Relaxed structures: amorphous Ti39Ta37Zr24 oxide

A learned potential made each cell by melting and quenching, and DFT then relaxed it at 0 K.

A cell of the glass, with its volume free (O70Ta12Ti12Zr8), relaxed in r2SCAN+rVV10:
102
Lattice="10.7416 0 0 0 10.7416 0 0 0 10.7416" pbc="T T T"
Zr 2.75 8.623 0.12
O 5.424 6.243 0.341
O 4.625 9.453 0.407
O 2.674 4.525 0.547
O 6.252 1.286 0.552
O 7.44 9.093 0.617
Zr 7.09 4.824 0.704
O 8.317 6.371 0.816
Zr 9.567 7.938 0.826
O 10.315 4.451 1.038
Ti 8.091 1.713 1.108
Ta 4.591 0.511 1.278
O 2.738 10.58 1.47
O 3.106 7.39 1.691
O 0.246 6.904 1.787
O 1.301 2.932 1.869
O 5.846 7.884 1.977
O 4.038 2.17 2.125
O 7.916 3.427 2.101
O 9.781 1.713 2.261
O 0.498 9.706 2.309
O 7.885 0.33 2.478
O 6.036 5.048 2.539
Ti 4.689 6.433 2.484
O 8.976 8.894 2.603
Ta 6.987 9.243 2.648
Ti 2.839 3.426 2.667
O 5.472 10.479 2.736
Zr 10.061 3.695 2.884
O 3.225 5.235 2.987
Zr 1.574 6.837 3.14
Ti 2.016 10.332 3.156
Ta 9.804 10.705 3.16
Ti 7.207 4.288 3.904
O 0.821 4.958 3.877
O 8.756 5.041 3.859
O 2.56 8.724 3.861
O 0.833 0.646 4.068
O 4.801 6.94 4.159
O 6.995 8.387 4.327
O 2.565 2.856 4.466
O 0.23 7.578 4.496
O 3.433 0.161 4.619
O 7.602 2.742 4.825
O 10.608 2.786 4.766
O 9.417 10.67 4.974
O 4.886 3.101 5.384
O 6.281 5.137 5.417
Ta 1.281 3.978 5.475
Ta 6.093 7.196 5.594
Ti 3.091 9.194 5.693
Ta 3.998 1.468 5.88
O 2.615 7.433 6.017
O 5.786 0.831 6.14
Zr 0.085 0.991 6.084
O 1.373 9.662 6.137
Ti 0.588 7.803 6.179
O 5.134 8.795 6.169
O 2.969 4.579 6.379
Ti 7.729 2.781 6.606
O 0.68 5.714 6.607
O 7.676 7.004 6.601
O 2.138 1.479 6.785
Ta 4.913 4.406 6.779
O 8.756 4.197 6.946
O 4.81 6.359 6.959
O 8.915 1.488 7.071
O 0.481 3.207 7.05
O 10.003 8.486 7.218
O 3.782 10.53 7.243
Ta 5.803 10.093 7.534
O 7.622 9.519 7.557
Zr 2.642 6.23 7.772
O 4.225 2.283 7.894
O 6.339 3.512 7.85
O 0.008 0.164 8.125
Ta 10.266 4.656 8.064
Ti 8.425 7.655 8.12
O 1.419 7.783 8.146
O 6.698 0.882 8.647
O 4.005 4.754 8.6
Zr 8.743 0.166 8.72
Ta 2.686 1.074 8.68
O 9.511 6.271 8.721
Ti 0.436 9.127 8.816
O 5.376 9.054 8.982
O 1.294 5.036 9.143
O 7.102 7.316 9.327
O 2.219 10.09 9.336
Ta 5.773 2.387 9.535
O 10.116 3.453 9.477
O 9.333 9.014 9.529
O 3.337 7.021 9.675
O 1.656 2.161 9.779
O 4.186 1.195 10.027
O 7.516 3.111 10.291
Ti 3.981 5.318 10.307
O 8.977 0.87 10.561
Ti 6.074 8.142 10.6
O 0.712 8.492 10.586
Ta 0.939 3.775 10.67
O 5.201 3.837 10.656

A cell of the glass, with its volume free (O70Ta12Ti13Zr7), relaxed in r2SCAN+rVV10:
102
Lattice="11.0067 0 0 0 11.0067 0 0 0 11.0067" pbc="T T T"
O 3.228 0.453 0.041
O 2.708 3.109 0.044
Ta 8.748 10.468 0.018
Zr 1.311 1.171 0.1
Ta 4.35 1.95 0.136
O 3.757 7.016 0.219
O 5.292 3.861 0.308
O 10.304 9.375 0.458
O 6.176 6.64 0.74
O 5.966 1.242 0.848
O 2.169 8.923 0.805
O 5.05 9.572 0.818
O 10.165 0.943 0.933
Ti 4.859 5.452 1.148
O 0.686 2.953 1.202
O 8.787 6.928 1.281
Ta 9.784 2.914 1.51
Ti 2.313 7.199 1.597
O 7.964 10.703 1.683
O 7.816 3.263 1.836
O 2.913 5.247 1.771
Ti 2.281 3.542 2.046
O 1.424 0.446 2.143
O 3.62 2.272 2.135
Ta 6.011 10.485 2.056
O 10.269 4.626 2.294
O 0.595 7.024 2.329
Ti 10.731 0.301 2.734
Ta 9.893 6.372 2.673
O 5.485 4.966 2.798
O 3.379 7.695 2.915
O 6.575 8.914 3.008
O 4.778 0.143 3.264
O 9.947 1.978 3.279
Ti 7.021 4.166 3.273
O 10.559 9.64 3.433
Zr 2.895 0.926 3.707
O 1.706 2.937 3.657
O 8.174 5.525 3.748
O 2.488 9.984 4.425
O 0.625 0.678 4.538
O 10.375 6.5 4.599
O 6.75 3.116 4.701
Ti 7.04 8.823 4.757
Zr 3.478 8.236 4.864
Zr 0.115 2.798 5.089
Ta 0.491 9.827 5.136
O 7.621 10.466 5.079
O 9.525 3.959 5.343
O 2.879 6.297 5.258
O 3.337 1.662 5.465
O 7.965 7.399 5.523
O 5.405 8.558 5.505
O 1.313 8.132 5.573
O 1.194 4.504 5.739
Ta 8.783 5.683 5.794
Ti 0.83 6.229 5.813
O 9.821 9.619 6.012
O 8.292 1.51 6.605
Ta 6.845 2.7 6.6
O 0.18 1.863 6.807
O 7.41 4.845 6.822
O 5.673 1.245 6.86
O 4.992 3.755 6.85
Zr 3.401 5.154 6.852
Ta 8.466 10.596 6.92
O 3.567 8.605 7.02
O 1.095 10.215 6.986
O 10.225 6.095 7.066
O 4.996 6.411 7.164
Ta 3.847 1.816 7.296
O 2.566 3.317 7.524
O 7.112 9.431 7.512
O 1.699 6.567 7.594
Ti 5.571 8.238 7.666
Ti 1.897 8.623 7.672
O 2.689 0.638 8.016
Ti 0.584 0.723 8.143
O 9.762 10.993 8.271
Zr 5.974 5.072 8.496
O 6.903 3.095 8.554
O 0.123 8.335 8.68
O 6.685 7.027 8.83
O 3.8 4.953 8.993
Ta 0.024 6.42 9.02
O 4.964 8.88 9.199
O 4.499 2.164 9.281
Ti 2.288 3.74 9.322
O 0.823 4.716 9.317
O 1.048 2.15 9.351
O 2.467 8.912 9.36
O 9.31 6.41 9.69
O 0.731 10.734 9.894
O 7.255 4.988 10.143
O 7.99 0.941 10.16
Zr 7.335 2.884 10.545
Ti 0.758 8.887 10.494
O 7.821 8.903 10.485
Ta 7.668 6.934 10.588
O 9.281 3.224 10.743
O 0.859 6.97 10.667
Ti 3.845 8.754 10.656

A cell of the glass, with its volume free (O70Ta12Ti12Zr8), relaxed in r2SCAN+rVV10:
102
Lattice="10.967 0 0 0 10.967 0 0 0 10.967" pbc="T T T"
O 1.579 6.35 0.003
O 3.581 10.105 0.049
O 8.525 1.685 0.095
Ta 3.931 3.05 0.059
O 0.827 0.069 0.376
O 6.261 7.209 0.597
O 0.141 2.664 0.739
O 10.059 6.758 0.672
Zr 8.128 5.853 0.799
O 9.098 4.306 1.448
O 5.852 0.502 1.493
O 3.798 7.941 1.499
O 0.983 8.564 1.478
O 3.438 2.061 1.586
Ta 9.431 2.459 1.555
Zr 4.314 10.056 1.959
Ti 0.644 10.329 2.016
O 6.502 5.363 2.192
Ti 10.431 7.532 2.21
Ta 5.322 7.125 2.329
O 9.866 9.375 2.314
O 10.103 0.859 2.646
O 7.734 2.422 2.583
O 8.598 7.06 2.724
O 2.463 10.123 2.828
O 5.664 8.855 2.941
Ta 6.419 1.272 3.109
O 4.155 5.81 3.221
O 0.568 6.389 3.182
O 5.155 3.026 3.252
O 1.604 1.448 3.415
O 2.362 4.031 3.407
Ta 3.23 2.419 3.506
O 7.517 10.795 3.586
O 4.574 0.463 3.717
Ti 6.027 4.622 3.799
O 10.249 3.103 3.871
Ta 2.263 5.938 3.893
Ti 9.205 10.24 3.892
O 2.7 7.825 4.048
O 0.371 10.267 4.142
O 6.291 6.617 4.308
Ti 0.059 1.471 4.352
O 7.575 4.097 4.588
Ti 8.14 7.197 4.587
Ta 1.969 9.37 4.743
O 9.008 8.77 4.88
O 9.29 5.993 5.147
Ti 9.447 4.115 5.19
O 9.539 0.555 5.29
O 6.253 1.729 5.261
O 3.447 2.058 5.392
O 1.998 5.596 5.639
Ta 4.947 0.379 5.733
O 5.335 4.603 5.675
O 3.203 10.329 5.727
O 0.777 1.538 6.144
O 4.19 7.363 6.188
O 1.031 8.526 6.177
O 6.27 10.152 6.177
O 10.82 4.236 6.343
Ti 5.665 6.395 6.268
O 8.804 2.713 6.423
O 7.169 7.548 6.469
Zr 6.832 3.371 6.583
Ti 2.441 1.786 7.037
Ta 9.708 1.035 7.233
O 7.582 5.159 7.261
O 4.387 0.998 7.441
Ta 1.154 5.025 7.438
O 2.326 3.495 7.495
O 10.513 6.577 7.699
O 10.755 10.428 7.67
Ta 0.026 8.553 7.832
O 9.047 8.531 7.92
Zr 7.005 9.292 7.895
Ti 3.652 7.589 7.997
O 4.886 9.046 8.022
O 8.189 0.286 8.079
O 5.015 6.013 8.078
Ti 8.492 6.55 8.073
O 2.061 6.615 8.064
O 6.727 2.611 8.365
O 2.227 0.855 8.664
O 10.437 1.977 8.676
O 2.531 9.073 8.767
O 6.993 7.435 9.041
Zr 3.989 10.576 9.087
O 0.471 4.643 9.168
O 6.178 10.479 9.457
O 9.063 5.97 9.693
O 0.357 8.192 9.684
Zr 6.999 1.302 9.753
Ta 5.623 6.195 9.932
O 4.005 7.347 9.936
Ti 0.07 6.264 9.977
Zr 0.832 1.696 10.115
O 4.967 1.786 10.14
O 2.363 3.019 10.157
O 6.92 4.928 10.392
Zr 2.314 8.198 10.795
O 4.444 4.842 10.91

A cell of the glass, with its volume free (O70Ta12Ti13Zr7), relaxed in r2SCAN+rVV10:
102
Lattice="10.7396 0 0 0 10.7396 0 0 0 10.7396" pbc="T T T"
O 5.847 1.736 0.21
O 2.652 4.94 0.236
Zr 1.689 3.191 0.306
O 7.665 6.831 0.507
O 2.576 10.259 0.644
Ti 4.74 10.738 0.615
Zr 9.175 5.523 0.735
O 0.603 1.396 0.751
Ti 2.753 6.614 0.755
O 6.581 10.045 0.919
O 10.676 3.858 1.013
O 0.03 8.847 1.025
O 3.341 2.22 1.174
O 8.194 3.777 1.284
O 4.437 6.863 1.326
Ta 6.321 3.33 1.392
Ta 9.539 2.184 1.454
Ti 1.06 10.516 1.621
O 9.559 0.248 2.006
O 6.289 5.05 2.202
O 1.877 6.306 2.391
O 9.899 6.429 2.392
O 4.518 0.122 2.519
O 7.656 1.835 2.511
Zr 7.681 10.43 2.525
Ti 5.466 6.504 2.818
Ti 10.118 8.119 2.818
O 8.421 8.655 2.85
Ti 3.583 1.879 2.891
O 5.341 2.715 2.965
O 1.907 0.883 3.077
O 10.533 2.406 3.127
O 0.975 9.252 3.135
O 5.542 8.413 3.3
O 2.481 3.313 3.654
O 4.115 5.581 3.76
Ta 2.096 5.371 3.983
O 6.664 0.078 4.337
Ti 1.043 2.087 4.309
O 0.353 4.703 4.312
Ta 4.796 9.807 4.274
O 8.152 3.744 4.463
O 6.435 6.095 4.499
Zr 6.831 2.252 4.559
O 3.062 9.298 4.709
O 4.112 1.018 4.831
O 10.202 8.315 4.81
O 1.841 6.974 4.979
Ti 1.213 9.258 4.986
O 0.682 0.246 5.378
O 10.337 2.426 5.531
Ta 9.622 4.253 5.51
Ta 5.178 5.254 5.51
O 5.532 3.413 5.573
O 3.027 5.027 5.949
O 8.066 1.362 6.029
O 4.385 7.09 6.053
O 5.387 9.407 6.107
O 2.173 2.467 6.208
O 9.457 6.098 6.198
Ti 9.265 7.974 6.392
Ti 9.88 0.897 6.503
O 7.423 8.04 6.459
Ta 3.581 1.209 6.694
Ta 2.535 7.109 6.846
O 1.33 8.519 6.781
O 9.136 9.896 6.797
O 0.531 4.327 6.877
Zr 7.084 10.413 6.885
O 5.472 1.03 7.116
O 6.165 5.739 7.147
O 8.859 3.899 7.249
Ta 5.708 7.711 7.389
Ta 2.343 3.956 7.582
O 2.805 10.558 7.6
O 3.81 2.587 8.046
O 9.942 1.629 8.077
O 1.63 6.012 8.069
O 9.926 7.586 8.098
O 3.736 8.195 8.104
Zr 10.197 5.482 8.224
O 3.906 5.021 8.385
O 6.413 9.225 8.474
O 6.546 3.353 8.638
O 7.318 0.983 8.652
Ti 8.519 2.686 8.767
Ti 5.688 1.732 8.958
Ti 5.553 5.009 9.025
O 1.379 3.385 9.117
O 5.883 6.903 9.214
O 0.967 9.796 9.277
Ta 2.932 9.559 9.388
O 4.148 0.479 9.599
O 9.018 4.49 9.568
Ta 10.512 8.445 9.89
O 8.76 9.05 9.982
O 10.529 6.491 10.218
O 2.195 7.863 10.233
O 8.909 1.982 10.415
Zr 6.822 8.411 10.391
O 4.633 9.072 10.56
O 5.482 4.322 10.7

A cell of the glass, with its volume free (O70Ta12Ti12Zr8), relaxed in r2SCAN+rVV10:
102
Lattice="10.9369 0 0 0 10.9369 0 0 0 10.9369" pbc="T T T"
Ta 2.264 2.445 0.279
O 0.07 8.483 0.326
Zr 8.292 0.263 0.367
O 6.7 1.588 0.435
O 2.608 9.623 0.398
Zr 6.44 5.294 0.63
O 10.397 0.06 0.768
O 10.303 4.801 0.93
O 8.237 6.533 0.896
O 0.507 2.48 1.085
O 3.357 1.266 1.171
Ti 3.176 5.41 1.397
O 1.9 6.694 1.409
O 7.1 9.781 1.386
O 6.116 7.348 1.61
O 5.031 4.681 1.892
Ti 0.629 7.888 1.901
O 8.669 1.498 2.035
O 2.736 3.635 2.066
Ti 9.201 5.656 2.118
Ta 10.612 1.245 2.334
O 7.765 4.312 2.255
Zr 3.117 10.436 2.277
O 1.101 9.643 2.496
O 4.062 8.676 2.642
Ta 5.951 8.931 2.657
O 10.023 7.265 2.776
O 5.182 10.834 2.887
O 1.362 1.064 3.265
O 5.994 2.564 3.317
Ti 7.792 2.725 3.264
O 3.4 5.705 3.438
Zr 4.274 3.688 3.481
O 9.983 10.669 3.626
O 9.974 2.613 3.657
O 0.96 5.051 3.912
O 1.32 7.821 3.971
O 9.422 5.261 4.057
O 7.206 8.853 4.092
O 7.427 0.745 4.291
O 3.783 1.796 4.28
Ti 5.533 0.793 4.489
Ta 0.697 9.701 4.477
O 2.678 10.266 4.473
Ta 2.115 6.255 4.692
Ti 8.435 10.167 4.69
Ti 10.665 3.913 4.755
Ti 9.744 6.891 4.971
O 7.808 3.441 5.053
Ta 2.071 1.307 5.18
O 5.066 4.591 5.223
O 10.042 8.77 5.19
O 1.373 2.978 5.307
O 5.067 10.326 5.528
O 3.974 7.377 5.595
O 0.574 0.246 5.712
O 0.223 6.505 6.091
O 8.389 6.711 6.088
Ti 3.676 9.186 6.125
O 5.529 2.089 6.234
O 1.715 8.883 6.243
Ta 6.545 3.745 6.346
O 2.642 5.302 6.27
O 8.41 10.424 6.425
O 10.23 4.042 6.476
Ti 4.367 5.853 6.636
O 3.013 0.953 6.874
O 6.39 5.663 7.095
O 4.506 3.97 7.664
Zr 0.554 8.163 7.738
Ta 4.193 2.07 7.838
Ti 10.93 5.067 7.848
O 4.05 8.969 7.819
O 7.38 3.224 7.944
Ta 7.839 6.706 8.003
O 9.496 7.846 8.075
O 7.133 8.434 8.324
Zr 8.677 9.88 8.319
O 3.992 6.315 8.43
O 1.05 6.391 8.501
O 10.724 10.017 8.739
O 9.28 5.342 8.782
O 5.471 1.377 8.915
O 0.316 3.794 9.128
O 7.819 0.556 9.241
O 1.862 8.816 9.176
O 3.137 2.716 9.328
Ti 3.963 4.671 9.516
Ta 7.012 2.388 9.736
O 6.875 6.396 9.721
Zr 3.722 8.079 9.678
O 1.504 0.918 10.238
O 5.46 3.88 10.168
O 9.153 2.18 10.266
Ta 9.734 3.958 10.284
O 5.278 8.93 10.4
O 8.616 9.371 10.368
Ta 0.901 10.059 10.408
O 7.8 4.106 10.533
O 2.54 4.446 10.772
Zr 7.08 8.195 10.767
O 4.278 6.17 10.866

A cell of the glass, with its volume free (O70Ta12Ti12Zr8), relaxed in r2SCAN+rVV10:
102
Lattice="10.8321 0 0 0 10.8321 0 0 0 10.8321" pbc="T T T"
Ti 4.665 1.094 0.102
Ta 2.252 6.689 0.208
O 0.436 6.262 0.253
O 6.207 5.456 0.366
O 2.737 0.176 0.495
Ta 10.552 4.422 0.532
Ta 0.89 0.216 0.731
O 9.168 3.054 0.713
O 7.24 9.251 0.653
O 5.952 2.369 0.912
Zr 7.416 7.242 0.855
Zr 7.289 3.879 1.005
O 2.606 8.291 1.038
O 8.25 0.622 1.214
O 8.836 5.524 1.168
Ti 4.064 9.366 1.435
O 5.507 0.038 1.841
O 3.835 1.943 1.824
O 5.192 7.973 1.779
O 2.577 5.705 1.879
O 9.057 8.023 2.013
O 1.212 1.685 2.141
O 0.364 9.984 2.199
Ti 7.387 10.354 2.273
O 0.122 4.262 2.428
Ti 5.536 1.88 2.737
O 7.174 6.468 2.761
O 6.632 3.471 2.989
O 3.253 10.066 2.977
Ti 2.843 0.956 3.093
Ti 9.211 6.318 3.098
O 0.334 6.899 3.219
Ti 10.128 9 3.272
O 6.958 0.941 3.567
O 9.62 2.121 3.567
Ta 2.001 6.062 3.625
O 8.866 10.275 3.566
Ta 0.499 2.811 3.718
Zr 5.516 7.218 3.687
O 3.425 7.196 3.953
O 6.483 9.031 3.958
O 8.783 4.875 4.139
O 4.31 1.597 4.19
O 2.091 4.212 4.173
O 1.58 1.229 4.543
O 9.106 7.525 4.503
Ti 8.501 1.123 4.635
O 5.556 5.292 4.569
Ti 7.222 4.185 4.661
O 0.228 9.191 4.906
O 7.683 2.576 5.509
O 0.241 3.393 5.54
O 4.709 10.311 5.71
O 1.16 6.183 5.809
O 5.772 7.455 5.824
O 9.994 0.7 5.906
Ta 6.218 9.389 5.876
O 7.632 10.714 5.971
Zr 10.391 7.537 6.086
Ti 4.095 1.376 6.153
O 3.415 3.099 6.178
O 3.436 5.634 6.157
Zr 1.106 10.6 6.226
Ta 1.833 4.131 6.351
Ti 5.239 5.691 6.42
O 6.792 4.59 6.485
O 9.255 5.914 6.778
O 1.808 8.603 6.769
O 2.741 0.543 6.976
O 5.508 1.702 7.235
O 9.123 8.843 7.186
Ti 8.999 10.82 7.281
Ta 2.559 7.019 7.472
O 1.531 2.923 7.849
Zr 6.838 2.988 7.787
O 6.34 9.324 7.847
O 4.496 6.929 7.957
O 0.019 10.388 7.988
O 8.423 1.595 8.074
O 1.911 5.263 8.068
O 5.04 4.414 8.243
O 10.767 7.293 8.298
Ta 9.103 6.037 8.605
O 7.228 5.721 8.714
Ta 10.103 8.922 9.148
Zr 2.683 3.622 9.279
O 2.386 7.523 9.289
O 8.553 10.186 9.347
O 9.854 4.59 9.45
Ta 5.396 5.911 9.457
O 3.939 2.143 9.725
Ta 6.459 9.639 9.694
O 7.352 3.197 9.794
O 6.404 0.707 9.905
O 8.796 7.565 9.887
O 6.019 7.67 9.999
Zr 8.541 1.467 10.216
O 3.628 5.445 10.266
O 10.594 1.167 10.431
O 0.401 9.392 10.51
O 4.687 9.903 10.461
O 1.331 3.679 10.735
